Relaxed structures from a DFT study of interstitial H in amorphous In-Zn oxide (In:Zn = 1:5)

They can include metastable forms and reference structures, such as a clean host or a free molecule. Learned potentials proposed many of the starting structures, and made any amorphous part.

A periodic cell (HIn12O78Zn60, charge -1), relaxed in r2SCAN:
151
Lattice="12.3083 0 0 0 12.3083 0 0 0 12.3083" pbc="T T T"
O 0.443 0.32 0.019
O 1.618 9.76 0.018
O 10.4 10.229 0.015
O 2.793 5.015 0.072
Zn 7.487 6.144 0.163
Zn 6.149 12.241 0.222
O 9.507 5.483 0.328
Zn 8.588 10.921 0.282
Zn 6.259 2.819 0.616
Zn 9.372 1.922 0.814
O 0.298 7.015 0.901
Zn 11.199 11.802 0.911
O 3.246 8.058 1.01
O 3.008 1.43 1.068
Zn 3.272 10.066 1.143
O 4.844 3.901 1.323
O 4.959 10.972 1.284
Zn 2.949 3.375 1.394
In 0.442 9.011 1.648
O 7.901 2.828 1.661
In 2.216 6.271 1.656
Zn 5.001 7.555 1.731
Zn 1.357 0.295 1.783
O 9.56 7.702 1.832
In 11.026 6.034 1.854
O 6.06 0.978 2.038
Zn 8.624 4.529 1.958
O 10.364 0.846 2.109
O 8.354 10.612 2.205
O 0.06 10.954 2.201
O 7.215 5.793 2.342
O 1.721 4.392 2.462
Zn 6.441 10.487 2.459
In 4.227 0.327 2.581
O 2.672 11.274 2.629
O 10.366 4.15 2.718
Zn 5.462 4.891 2.864
Zn 7.865 7.535 2.89
O 6.192 8.556 2.874
O 4.08 6.287 2.982
H 11.414 8.677 3.012
Zn 9.843 9.358 2.986
Zn 11.302 2.31 3.068
Zn 9.117 12.13 3.173
Zn 6.994 2.151 3.274
O 1.627 8.326 3.335
O 0.536 1.108 3.452
O 11.993 5.946 3.791
Zn 12.036 11.555 4
Zn 2.27 10.091 4.107
O 5.821 3.447 4.176
O 8.176 1.029 4.338
Zn 1.331 4.679 4.275
Zn 3.163 7.285 4.347
O 10.253 10.921 4.254
O 5.834 11.101 4.391
O 8.702 8.482 4.495
Zn 10.652 4.743 4.589
Zn 0.342 7.539 4.604
Zn 5.676 9.101 4.65
O 3.677 0.903 4.711
O 3.695 9.066 4.942
O 10.95 2.802 4.984
In 1.639 1.11 5.246
O 1.223 11.262 5.306
O 1.978 6.184 5.41
Zn 7.193 12.111 5.446
Zn 9.299 2.045 5.54
Zn 4.674 2.418 5.501
O 1.561 3.233 5.543
Zn 6.369 4.35 5.811
Zn 8.372 7.195 5.812
Zn 4.587 11.775 5.775
O 11.815 8.685 5.886
O 9.961 5.884 5.963
In 9.861 9.769 5.96
O 8.007 3.353 6.269
O 5.855 1.055 6.455
Zn 12.203 2.898 6.489
O 5.846 8.565 6.49
O 7.171 5.921 6.557
O 8.099 10.887 6.643
O 4.512 4.009 6.66
Zn 2.853 5.118 6.798
Zn 3.833 8.873 6.861
Zn 0.573 10.107 6.852
Zn 11.029 7.242 6.962
O 11.143 11.06 7.175
O 0.878 1.271 7.335
O 9.223 1.266 7.34
In 8.952 4.761 7.431
O 9.3 8.148 7.4
Zn 5.798 6.903 7.467
Zn 6.597 9.994 7.536
Zn 7.325 1.919 7.59
O 4.669 10.961 7.588
O 10.933 3.795 7.692
O 3.7 6.92 7.663
O 2.191 9.424 7.806
Zn 9.413 11.759 7.88
O 0.044 6.826 8.215
Zn 5.07 0.474 8.34
O 1.808 4.292 8.34
Zn 1.818 7.576 8.317
Zn 12.259 4.92 8.46
Zn 12.208 12.229 8.463
Zn 1.975 2.303 8.587
Zn 10.249 2.263 8.628
Zn 4.679 3.628 8.622
O 6.606 3.393 8.79
O 3.86 1.839 8.963
O 6.851 0.508 9.107
O 7.207 9.397 9.247
Zn 3.349 10.364 9.177
O 6.335 6.802 9.338
O 8.982 5.555 9.365
In 8.656 7.747 9.384
Zn 4.269 6.815 9.593
O 0.289 10.734 9.621
O 11.438 1.225 9.729
O 9.47 11.343 9.75
Zn 6.993 5.023 9.816
O 4.129 4.922 10.02
Zn 7.522 11.224 9.959
O 8.984 2.663 10.114
O 4.14 8.747 10.207
Zn 7.062 2.126 10.31
O 1.8 7.009 10.266
Zn 12.094 7.025 10.31
Zn 10.933 10.143 10.334
O 10.583 8.169 10.446
In 1.984 4.773 10.506
O 12.023 5.022 10.451
O 3.1 11.714 10.52
O 1.806 2.576 10.649
Zn 9.751 0.786 10.68
In 10.065 4.3 11.019
In 6.141 8.646 11.008
In 3.497 1.346 11.156
Zn 1.274 11.293 11.159
Zn 0.075 1.972 11.361
O 8.057 7.784 11.442
O 5.581 1.554 11.54
Zn 2.626 8.29 11.463
O 6.785 4.447 11.642
O 6.857 10.578 11.694
Zn 4.819 5.104 11.972
O 8.439 0.52 12.076
O 10.872 2.779 12.223
O 5.613 6.972 12.295
Zn 9.741 8.273 12.287

A periodic cell (HIn12O78Zn60, charge -1), relaxed in HSE06:
151
Lattice="12.3083 0 0 0 12.3083 0 0 0 12.3083" pbc="T T T"
O 0.436 0.303 0.028
O 2.779 5.014 0.066
Zn 7.466 6.158 0.171
Zn 6.144 12.252 0.228
O 9.534 5.49 0.323
Zn 8.57 10.938 0.283
Zn 6.244 2.831 0.631
Zn 9.359 1.915 0.821
O 0.309 7.023 0.935
Zn 11.198 11.777 0.914
O 3.212 8.062 1.022
O 3.002 1.434 1.063
Zn 3.293 10.082 1.113
O 4.832 3.916 1.331
O 4.965 10.992 1.298
Zn 2.94 3.38 1.392
In 0.531 9.002 1.602
O 7.894 2.832 1.669
In 2.227 6.248 1.654
Zn 4.98 7.566 1.738
Zn 1.344 0.288 1.779
In 11.028 6.036 1.85
O 9.584 7.719 1.833
Zn 8.627 4.532 1.936
O 10.363 0.836 2.101
O 6.034 0.991 2.058
O 8.341 10.638 2.204
O 0.022 10.876 2.197
O 7.22 5.806 2.324
O 1.712 4.394 2.464
Zn 6.433 10.497 2.489
In 4.203 0.343 2.562
O 2.662 11.279 2.605
O 10.368 4.17 2.708
Zn 5.45 4.906 2.871
Zn 7.866 7.543 2.884
O 6.191 8.56 2.872
O 4.058 6.303 2.977
H 11.421 8.646 3.048
Zn 9.811 9.374 2.992
Zn 11.297 2.302 3.068
Zn 9.122 12.139 3.185
Zn 6.988 2.156 3.282
O 1.619 8.358 3.338
O 0.52 1.069 3.447
O 11.994 5.972 3.78
Zn 12.034 11.529 3.99
Zn 2.291 10.101 4.101
O 5.826 3.467 4.189
O 8.175 1.034 4.348
Zn 1.371 4.703 4.292
Zn 0.041 7.754 4.344
O 10.244 10.913 4.262
Zn 3.081 7.279 4.361
O 5.847 11.086 4.415
O 8.704 8.475 4.499
Zn 10.675 4.751 4.578
O 3.674 0.891 4.701
Zn 5.66 9.089 4.652
O 3.689 9.055 4.942
O 10.935 2.805 4.969
In 1.638 1.088 5.229
O 1.224 11.256 5.297
O 2.077 6.09 5.446
Zn 4.681 2.409 5.49
O 1.543 3.177 5.499
Zn 7.198 12.113 5.455
Zn 9.29 2.055 5.556
Zn 6.376 4.341 5.845
Zn 8.398 7.198 5.832
Zn 4.597 11.777 5.776
O 11.77 8.709 5.888
O 9.978 5.886 5.96
In 9.848 9.778 5.975
O 8.018 3.364 6.304
O 5.86 1.05 6.459
Zn 12.203 2.872 6.467
O 5.847 8.564 6.494
O 7.187 5.922 6.558
O 4.546 3.967 6.694
O 8.103 10.884 6.652
Zn 2.919 5.097 6.834
Zn 0.57 10.104 6.845
Zn 3.83 8.853 6.856
Zn 11.049 7.246 6.955
O 11.137 11.067 7.174
O 0.887 1.258 7.327
O 9.226 1.276 7.352
In 8.979 4.778 7.423
O 9.309 8.145 7.416
Zn 5.826 6.91 7.475
Zn 6.597 9.985 7.541
Zn 7.329 1.924 7.61
O 4.671 10.963 7.595
O 10.951 3.797 7.674
O 3.727 6.925 7.691
O 2.189 9.417 7.806
Zn 9.413 11.769 7.879
O 0.057 6.815 8.208
Zn 5.079 0.471 8.343
Zn 1.836 7.562 8.317
O 1.825 4.275 8.355
Zn 12.282 4.908 8.455
Zn 12.193 12.238 8.461
Zn 1.978 2.288 8.588
Zn 10.254 2.286 8.631
Zn 4.688 3.604 8.659
O 6.607 3.374 8.824
O 3.858 1.823 8.977
O 6.854 0.5 9.117
Zn 3.363 10.361 9.173
O 6.354 6.791 9.344
O 7.218 9.387 9.252
O 8.994 5.553 9.351
In 8.657 7.734 9.388
Zn 4.3 6.809 9.602
O 0.274 10.742 9.618
O 11.437 1.237 9.725
O 9.466 11.36 9.749
Zn 7.022 5.008 9.824
O 4.13 4.918 10.036
Zn 7.527 11.215 9.97
O 8.994 2.686 10.119
O 4.159 8.749 10.215
Zn 7.068 2.105 10.326
O 1.801 6.996 10.267
Zn 12.089 7.014 10.272
Zn 10.918 10.143 10.321
O 12.024 5.011 10.445
O 10.579 8.165 10.434
In 1.992 4.767 10.503
O 3.103 11.725 10.513
Zn 9.742 0.803 10.669
O 1.814 2.572 10.663
In 10.084 4.296 11.033
In 6.154 8.648 11.004
Zn 1.275 11.302 11.136
In 3.495 1.343 11.152
Zn 0.075 1.959 11.365
O 8.056 7.777 11.439
Zn 2.646 8.271 11.454
O 5.565 1.561 11.553
O 6.785 4.463 11.658
O 6.843 10.574 11.696
Zn 4.819 5.111 11.978
O 8.418 0.535 12.062
O 10.863 2.764 12.22
O 5.592 7.002 12.292
Zn 9.739 8.276 12.278
O 1.653 9.773 12.291
O 10.37 10.235 12.306

A periodic cell (HIn12O78Zn60, charge -1), relaxed in r2SCAN:
151
Lattice="12.3083 0 0 0 12.3083 0 0 0 12.3083" pbc="T T T"
Zn 9.807 8.23 0.037
O 0.42 0.27 0.146
O 2.853 5.037 0.096
O 1.536 9.719 0.058
Zn 7.479 6.175 0.199
Zn 8.532 10.978 0.242
Zn 6.152 0.005 0.269
O 9.775 5.459 0.381
Zn 6.283 2.876 0.621
H 0.223 3.85 0.667
Zn 9.209 1.845 0.944
O 0.475 6.866 0.891
O 3.326 8.142 1.028
Zn 11.21 11.684 0.99
O 3.023 1.498 1.107
Zn 3.203 10.125 1.13
O 4.893 11.03 1.34
Zn 3.072 3.432 1.411
O 4.94 4.028 1.351
In 11.716 5.148 1.568
In 0.374 8.781 1.574
O 7.874 2.946 1.742
In 2.432 6.322 1.712
Zn 5.111 7.676 1.738
Zn 1.397 0.531 1.784
Zn 8.773 4.621 1.919
O 9.824 8.023 1.925
O 10.332 0.758 2.109
O 5.994 1.051 2.082
O 8.283 10.786 2.179
O 7.366 5.917 2.291
O 11.76 10.38 2.394
Zn 6.409 10.547 2.478
In 4.182 0.314 2.631
O 2.004 4.478 2.597
O 2.484 11.314 2.579
O 10.383 3.918 2.75
Zn 8.091 7.654 2.837
Zn 5.594 5.006 2.883
O 6.32 8.613 2.885
Zn 9.854 9.657 2.928
O 4.232 6.426 3.046
Zn 11.217 2.154 3.174
Zn 9.01 12.223 3.245
Zn 6.913 2.243 3.31
O 1.514 8.271 3.323
O 0.474 0.971 3.464
O 12.087 5.74 3.72
Zn 2.201 10.034 4.038
Zn 11.988 11.465 4.023
O 5.781 3.547 4.224
O 8.076 1.11 4.386
Zn 1.393 4.607 4.357
Zn 3.177 7.267 4.414
O 5.807 11.12 4.418
O 10.145 11.055 4.386
Zn 10.652 4.701 4.541
O 8.728 8.521 4.539
Zn 0.336 7.34 4.62
Zn 5.69 9.103 4.641
O 3.645 0.889 4.717
O 3.671 9.085 4.897
O 10.939 2.736 5.05
In 1.607 1.021 5.275
O 1.183 11.19 5.29
Zn 4.623 2.447 5.503
O 1.98 6.185 5.46
Zn 7.165 12.136 5.501
Zn 9.249 2.072 5.578
O 1.557 3.129 5.552
Zn 8.379 7.174 5.782
O 11.794 8.628 5.778
Zn 4.575 11.784 5.806
Zn 6.329 4.368 5.906
O 9.971 5.859 5.914
In 9.808 9.747 5.985
O 7.971 3.37 6.34
O 5.802 1.083 6.477
Zn 12.205 2.856 6.52
O 5.793 8.604 6.502
O 7.175 5.949 6.59
O 4.471 4.013 6.698
O 8.056 10.893 6.688
Zn 3.797 8.914 6.84
Zn 0.531 10.028 6.823
Zn 2.867 5.171 6.893
Zn 11.025 7.233 6.938
O 0.877 1.202 7.34
O 9.193 1.241 7.34
O 11.116 10.95 7.252
In 8.985 4.777 7.436
O 9.303 8.111 7.417
Zn 5.818 6.958 7.497
Zn 7.306 1.935 7.648
Zn 6.563 10.003 7.585
O 4.628 10.964 7.621
O 10.94 3.794 7.691
O 3.691 6.945 7.678
O 2.162 9.429 7.807
Zn 9.392 11.749 7.91
O 0.036 6.828 8.206
Zn 5.026 0.493 8.346
O 1.801 4.276 8.381
Zn 1.807 7.591 8.354
Zn 12.26 4.917 8.467
Zn 12.206 12.178 8.483
Zn 10.286 2.21 8.591
Zn 1.897 2.28 8.631
Zn 4.606 3.611 8.659
O 6.516 3.384 8.834
O 3.789 1.818 8.987
O 6.794 0.507 9.118
Zn 3.317 10.37 9.208
O 7.252 9.411 9.276
O 8.973 5.577 9.366
O 6.313 6.823 9.372
In 8.689 7.752 9.421
Zn 4.249 6.822 9.607
O 11.52 1.248 9.695
O 0.28 10.712 9.67
Zn 6.985 5.021 9.79
O 9.455 11.491 9.808
O 8.923 2.722 9.949
O 4.099 4.932 10.041
Zn 7.512 11.262 10.004
O 4.119 8.755 10.219
Zn 7.036 2.103 10.335
O 1.777 7.004 10.29
Zn 12.065 7.007 10.303
Zn 10.877 10.198 10.335
O 11.983 5 10.444
O 10.593 8.192 10.47
In 1.946 4.768 10.577
O 3.066 11.693 10.599
O 1.771 2.565 10.707
Zn 9.737 0.952 10.754
In 9.997 4.266 10.994
In 6.151 8.645 11.005
In 3.479 1.348 11.163
Zn 1.236 11.272 11.209
Zn 0.05 1.944 11.415
O 8.092 7.768 11.496
Zn 2.622 8.282 11.487
O 5.526 1.624 11.573
O 6.877 4.49 11.646
O 6.777 10.586 11.71
Zn 4.858 5.138 11.95
O 10.589 2.458 12.009
O 8.211 0.602 12.054
O 5.609 7.002 12.298
O 10.313 10.306 12.252

A periodic cell (HIn12O78Zn60, charge -1), relaxed in HSE06:
151
Lattice="12.3083 0 0 0 12.3083 0 0 0 12.3083" pbc="T T T"
Zn 9.785 8.254 0.035
O 1.58 9.739 0.043
O 0.418 0.258 0.144
O 2.842 5.012 0.078
Zn 7.446 6.19 0.203
Zn 6.141 0.01 0.266
Zn 8.511 10.992 0.254
O 9.771 5.444 0.376
Zn 6.275 2.879 0.625
H 0.217 3.92 0.706
Zn 9.216 1.839 0.933
O 0.485 6.887 0.957
Zn 11.213 11.668 0.988
O 3.024 1.48 1.097
O 3.278 8.128 1.058
Zn 3.237 10.132 1.116
O 4.932 4.029 1.342
O 4.907 11.039 1.349
Zn 3.078 3.409 1.402
In 11.671 5.192 1.584
In 0.505 8.809 1.595
O 7.873 2.933 1.733
In 2.432 6.265 1.692
Zn 5.083 7.67 1.744
Zn 1.4 0.524 1.778
Zn 8.751 4.618 1.911
O 9.755 8.012 1.915
O 10.334 0.756 2.105
O 5.976 1.055 2.091
O 8.278 10.793 2.185
O 7.343 5.914 2.284
O 11.775 10.351 2.372
Zn 6.411 10.548 2.504
In 4.174 0.32 2.62
O 2.046 4.451 2.611
O 2.5 11.309 2.577
O 10.363 3.94 2.76
Zn 8.052 7.661 2.842
Zn 5.578 4.992 2.883
O 6.288 8.616 2.893
Zn 9.864 9.636 2.908
O 4.212 6.414 3.034
Zn 11.213 2.166 3.164
Zn 6.926 2.231 3.307
Zn 9.034 12.21 3.253
O 1.523 8.307 3.38
O 0.473 0.967 3.457
O 12.094 5.734 3.726
Zn 11.999 11.453 3.997
Zn 2.232 10.059 4.068
O 5.796 3.541 4.228
O 8.091 1.101 4.386
Zn 1.41 4.606 4.355
Zn 3.162 7.283 4.387
O 10.163 11.023 4.369
O 5.815 11.119 4.436
Zn 10.659 4.703 4.55
Zn 0.341 7.334 4.628
O 8.715 8.519 4.551
O 3.636 0.887 4.709
Zn 5.69 9.11 4.66
O 3.682 9.084 4.917
O 10.932 2.734 5.042
In 1.603 1.022 5.26
O 1.182 11.205 5.288
Zn 4.624 2.449 5.491
O 1.548 3.111 5.536
O 1.994 6.181 5.455
Zn 7.17 12.141 5.504
Zn 9.246 2.073 5.589
Zn 8.399 7.174 5.801
O 11.784 8.62 5.783
Zn 4.58 11.794 5.806
Zn 6.338 4.358 5.914
O 9.983 5.864 5.929
In 9.806 9.744 5.974
O 7.986 3.378 6.359
O 5.802 1.085 6.474
Zn 12.199 2.838 6.508
O 5.797 8.6 6.517
O 7.181 5.944 6.583
O 4.476 4.01 6.698
O 8.064 10.889 6.68
Zn 0.526 10.025 6.808
Zn 2.88 5.18 6.894
Zn 3.797 8.896 6.851
Zn 11.021 7.252 6.963
O 11.109 10.947 7.237
O 0.881 1.2 7.327
O 9.191 1.244 7.348
In 8.996 4.788 7.433
O 9.302 8.121 7.433
Zn 5.836 6.955 7.498
Zn 6.577 9.997 7.584
O 4.63 10.97 7.621
Zn 7.309 1.939 7.656
O 10.946 3.798 7.68
O 3.689 6.946 7.689
O 2.158 9.428 7.809
Zn 9.393 11.748 7.899
O 0.039 6.825 8.215
Zn 5.034 0.495 8.342
O 1.801 4.275 8.379
Zn 1.808 7.598 8.376
Zn 12.261 4.914 8.469
Zn 12.189 12.183 8.474
Zn 10.27 2.235 8.592
Zn 1.907 2.28 8.614
Zn 4.613 3.609 8.661
O 6.518 3.379 8.844
O 3.792 1.818 8.982
O 6.795 0.504 9.121
Zn 3.332 10.373 9.201
O 7.256 9.403 9.279
O 8.979 5.58 9.352
O 6.313 6.814 9.37
In 8.689 7.747 9.428
Zn 4.265 6.818 9.603
O 11.503 1.254 9.678
O 0.262 10.726 9.671
Zn 7.007 5.014 9.794
O 9.449 11.496 9.798
O 8.928 2.743 9.966
O 4.089 4.931 10.038
Zn 7.516 11.259 10.01
O 4.127 8.756 10.225
Zn 7.032 2.093 10.336
O 1.772 6.997 10.303
Zn 12.054 7.001 10.291
Zn 10.863 10.2 10.334
O 11.983 4.993 10.444
O 10.582 8.19 10.469
In 1.948 4.761 10.562
O 3.067 11.711 10.58
Zn 9.731 0.956 10.743
O 1.777 2.561 10.703
In 10.019 4.258 11.009
In 6.156 8.649 10.995
In 3.478 1.351 11.145
Zn 1.243 11.277 11.191
Zn 0.051 1.916 11.392
O 8.077 7.762 11.484
Zn 2.64 8.268 11.492
O 5.509 1.626 11.574
O 6.858 4.504 11.65
O 6.766 10.584 11.705
Zn 4.855 5.137 11.942
O 8.202 0.611 12.042
O 10.603 2.457 12.008
O 10.284 10.317 12.246
O 5.579 7.03 12.29

A periodic cell (HIn12O78Zn60, charge -1), relaxed in r2SCAN:
151
Lattice="12.3083 0 0 0 12.3083 0 0 0 12.3083" pbc="T T T"
Zn 9.788 8.339 0.016
O 1.65 9.76 0.004
O 0.45 0.236 0.146
O 2.82 4.932 0.093
Zn 6.18 0.042 0.249
Zn 7.54 6.091 0.217
Zn 8.547 11.036 0.247
O 9.548 5.391 0.406
Zn 6.377 2.886 0.651
Zn 9.267 1.905 0.969
O 0.411 6.868 0.99
Zn 11.231 11.672 0.997
O 3.075 1.424 1.102
O 3.243 8.078 1.064
Zn 3.317 10.107 1.086
O 4.967 4.002 1.328
O 4.973 11.023 1.333
Zn 3.148 3.34 1.416
In 0.627 8.838 1.582
In 2.363 6.195 1.689
Zn 5.088 7.587 1.734
Zn 1.465 0.453 1.774
O 7.98 3.023 1.832
O 11.93 3.734 1.808
In 11.103 5.81 1.84
O 9.887 7.85 1.899
O 6.021 1.095 2.049
H 0.572 3.922 2.04
O 10.392 0.786 2.109
O 8.368 10.712 2.181
O 7.212 5.942 2.27
Zn 8.715 4.679 2.448
O 11.776 10.316 2.362
Zn 6.486 10.495 2.448
O 2.037 4.35 2.62
O 2.555 11.239 2.568
In 4.255 0.267 2.663
Zn 5.527 4.967 2.902
Zn 8.044 7.591 2.876
O 6.287 8.589 2.874
Zn 9.917 9.542 2.929
Zn 11.471 2.233 2.971
O 4.152 6.369 3.02
Zn 9.106 12.189 3.235
Zn 6.951 2.224 3.324
O 1.51 8.286 3.42
O 0.543 0.885 3.462
O 11.995 5.782 3.844
Zn 12.03 11.418 4.004
Zn 2.245 10.047 4.091
O 5.777 3.511 4.217
Zn 1.294 4.633 4.343
O 8.112 1.059 4.352
Zn 10.287 4.86 4.355
Zn 3.147 7.267 4.381
O 10.197 10.991 4.366
O 5.793 11.138 4.37
O 8.781 8.484 4.497
Zn 5.679 9.112 4.63
O 3.654 0.868 4.723
O 10.852 2.914 4.745
Zn 0.338 7.356 4.725
O 3.692 9.059 4.916
In 1.618 1.005 5.293
O 1.202 11.168 5.322
Zn 9.279 2.117 5.478
Zn 4.629 2.431 5.5
O 1.504 3.121 5.494
O 1.973 6.173 5.454
Zn 7.176 12.127 5.474
Zn 8.41 7.164 5.79
Zn 4.594 11.774 5.817
Zn 6.332 4.36 5.886
O 11.791 8.639 5.859
O 9.972 5.878 5.998
In 9.822 9.746 5.997
Zn 12.093 2.932 6.301
O 7.978 3.359 6.303
O 5.824 1.073 6.46
O 5.816 8.606 6.491
O 7.17 5.941 6.566
O 4.461 4.007 6.675
O 8.063 10.896 6.671
Zn 2.864 5.168 6.877
Zn 3.811 8.879 6.851
Zn 0.542 10.031 6.87
Zn 11.012 7.232 7.003
O 9.255 1.262 7.247
O 0.843 1.226 7.302
O 11.114 10.961 7.26
In 8.969 4.748 7.45
O 9.285 8.143 7.426
Zn 5.834 6.953 7.479
Zn 7.349 1.927 7.61
O 10.948 3.765 7.619
Zn 6.586 9.993 7.582
O 4.655 10.968 7.625
O 3.705 6.932 7.688
O 2.186 9.407 7.828
Zn 9.398 11.784 7.886
O 0.051 6.794 8.234
Zn 5.049 0.51 8.336
O 1.801 4.275 8.372
Zn 1.818 7.573 8.383
Zn 12.22 12.191 8.449
Zn 12.241 4.872 8.464
Zn 10.32 2.197 8.56
Zn 1.881 2.278 8.586
Zn 4.618 3.619 8.636
O 6.536 3.412 8.774
O 3.791 1.831 8.954
O 6.824 0.541 9.099
Zn 3.359 10.364 9.199
O 7.251 9.419 9.285
O 8.992 5.574 9.373
O 6.35 6.828 9.354
In 8.68 7.747 9.428
Zn 4.3 6.818 9.608
O 0.289 10.72 9.644
O 11.528 1.232 9.675
Zn 7.001 5.028 9.78
O 9.449 11.517 9.79
O 8.938 2.728 9.906
O 4.111 4.932 10.036
Zn 7.509 11.274 9.979
O 4.154 8.749 10.224
Zn 7.03 2.167 10.305
O 1.772 6.987 10.32
Zn 12.05 6.987 10.297
Zn 10.878 10.219 10.296
In 1.958 4.749 10.542
O 11.977 4.976 10.465
O 10.598 8.207 10.452
O 3.106 11.706 10.565
Zn 9.72 0.97 10.74
O 1.774 2.543 10.695
In 9.997 4.246 11.029
In 6.18 8.649 11.032
In 3.509 1.36 11.137
Zn 1.271 11.292 11.157
Zn 0.062 1.886 11.387
O 8.097 7.768 11.517
Zn 2.676 8.252 11.477
O 5.552 1.654 11.557
O 6.859 4.437 11.612
O 6.807 10.614 11.7
Zn 4.869 5.104 11.939
O 10.609 2.429 11.966
O 8.237 0.651 12.108
O 10.309 10.32 12.229
O 5.596 6.98 12.275

A periodic cell (HIn12O78Zn60, charge -1), relaxed in HSE06:
151
Lattice="12.3083 0 0 0 12.3083 0 0 0 12.3083" pbc="T T T"
Zn 9.776 8.338 0.01
O 1.659 9.755 0.015
O 0.445 0.227 0.144
O 2.81 4.936 0.077
Zn 6.165 0.039 0.247
Zn 7.537 6.087 0.209
Zn 8.531 11.04 0.261
O 9.566 5.394 0.39
Zn 6.361 2.885 0.656
Zn 9.263 1.896 0.96
O 0.407 6.876 1.026
Zn 11.231 11.659 0.999
O 3.066 1.425 1.098
O 3.232 8.073 1.076
Zn 3.326 10.104 1.097
O 4.951 4.001 1.321
O 4.975 11.032 1.346
Zn 3.135 3.345 1.402
In 0.654 8.837 1.594
In 2.359 6.183 1.667
Zn 5.089 7.573 1.736
Zn 1.46 0.451 1.769
O 7.974 3.016 1.825
O 11.913 3.745 1.826
In 11.095 5.814 1.853
O 9.868 7.849 1.894
H 0.554 3.932 2.043
O 10.387 0.782 2.104
O 6.003 1.098 2.058
O 8.359 10.719 2.19
O 7.196 5.947 2.257
Zn 8.7 4.683 2.433
O 11.784 10.299 2.354
Zn 6.478 10.498 2.477
In 4.237 0.284 2.641
O 2.02 4.356 2.597
O 2.564 11.246 2.569
Zn 5.518 4.957 2.894
Zn 8.038 7.595 2.873
O 6.277 8.587 2.884
Zn 9.915 9.539 2.925
Zn 11.463 2.23 2.979
O 4.135 6.355 3.003
Zn 9.12 12.183 3.243
Zn 6.957 2.215 3.321
O 1.513 8.309 3.431
O 0.541 0.88 3.46
O 12.001 5.789 3.845
Zn 12.037 11.408 3.995
Zn 2.263 10.057 4.099
O 5.791 3.514 4.221
Zn 1.307 4.637 4.333
O 8.118 1.055 4.356
Zn 10.305 4.865 4.364
Zn 3.142 7.274 4.356
O 10.207 10.98 4.366
O 5.81 11.127 4.396
O 8.784 8.486 4.501
Zn 5.679 9.112 4.645
O 3.651 0.87 4.712
Zn 0.351 7.357 4.724
O 10.845 2.906 4.753
O 3.696 9.052 4.924
In 1.619 1.006 5.278
O 1.209 11.178 5.317
O 1.989 6.169 5.444
Zn 9.27 2.118 5.491
Zn 4.636 2.433 5.489
O 1.496 3.107 5.469
Zn 7.186 12.127 5.482
Zn 8.434 7.168 5.801
Zn 4.602 11.786 5.813
Zn 6.341 4.356 5.897
O 11.79 8.636 5.858
O 9.989 5.889 6.01
In 9.826 9.747 5.992
Zn 12.094 2.916 6.297
O 7.99 3.371 6.327
O 5.827 1.075 6.459
O 5.814 8.606 6.505
O 7.178 5.945 6.553
O 4.467 4.004 6.677
O 8.075 10.889 6.672
Zn 2.878 5.176 6.877
Zn 3.808 8.865 6.855
Zn 0.544 10.031 6.856
Zn 11.015 7.254 7.022
O 0.851 1.224 7.285
O 9.251 1.265 7.259
O 11.113 10.96 7.25
In 8.986 4.765 7.439
O 9.289 8.157 7.437
Zn 5.851 6.954 7.478
Zn 7.352 1.932 7.624
O 10.956 3.772 7.613
Zn 6.595 9.99 7.585
O 4.657 10.977 7.626
O 3.703 6.933 7.696
O 2.185 9.409 7.831
Zn 9.402 11.783 7.883
O 0.056 6.795 8.24
Zn 5.06 0.511 8.333
O 1.803 4.274 8.371
Zn 1.821 7.582 8.403
Zn 12.205 12.198 8.447
Zn 12.246 4.874 8.468
Zn 10.306 2.223 8.562
Zn 1.888 2.279 8.573
Zn 4.618 3.613 8.639
O 6.531 3.402 8.787
O 3.79 1.824 8.953
O 6.826 0.536 9.108
Zn 3.375 10.368 9.196
O 7.256 9.41 9.29
O 8.993 5.58 9.353
O 6.349 6.818 9.35
In 8.682 7.743 9.429
Zn 4.314 6.815 9.604
O 11.517 1.245 9.661
O 0.276 10.734 9.651
Zn 7.02 5.018 9.777
O 9.448 11.523 9.788
O 8.94 2.748 9.922
O 4.103 4.93 10.033
Zn 7.516 11.269 9.993
O 4.161 8.749 10.23
Zn 7.021 2.157 10.312
O 1.771 6.982 10.331
Zn 12.046 6.979 10.291
Zn 10.869 10.219 10.3
O 10.591 8.202 10.447
In 1.965 4.746 10.53
O 11.978 4.969 10.464
O 3.102 11.714 10.562
Zn 9.713 0.978 10.733
O 1.782 2.544 10.695
In 10.015 4.239 11.041
In 6.186 8.645 11.023
In 3.502 1.357 11.122
Zn 1.275 11.278 11.16
Zn 0.061 1.868 11.372
O 8.09 7.759 11.502
Zn 2.686 8.248 11.482
O 5.529 1.647 11.56
O 6.847 4.439 11.611
O 6.798 10.602 11.702
Zn 4.87 5.108 11.933
O 10.612 2.426 11.963
O 8.222 0.651 12.099
O 10.288 10.321 12.23
O 5.584 6.997 12.262
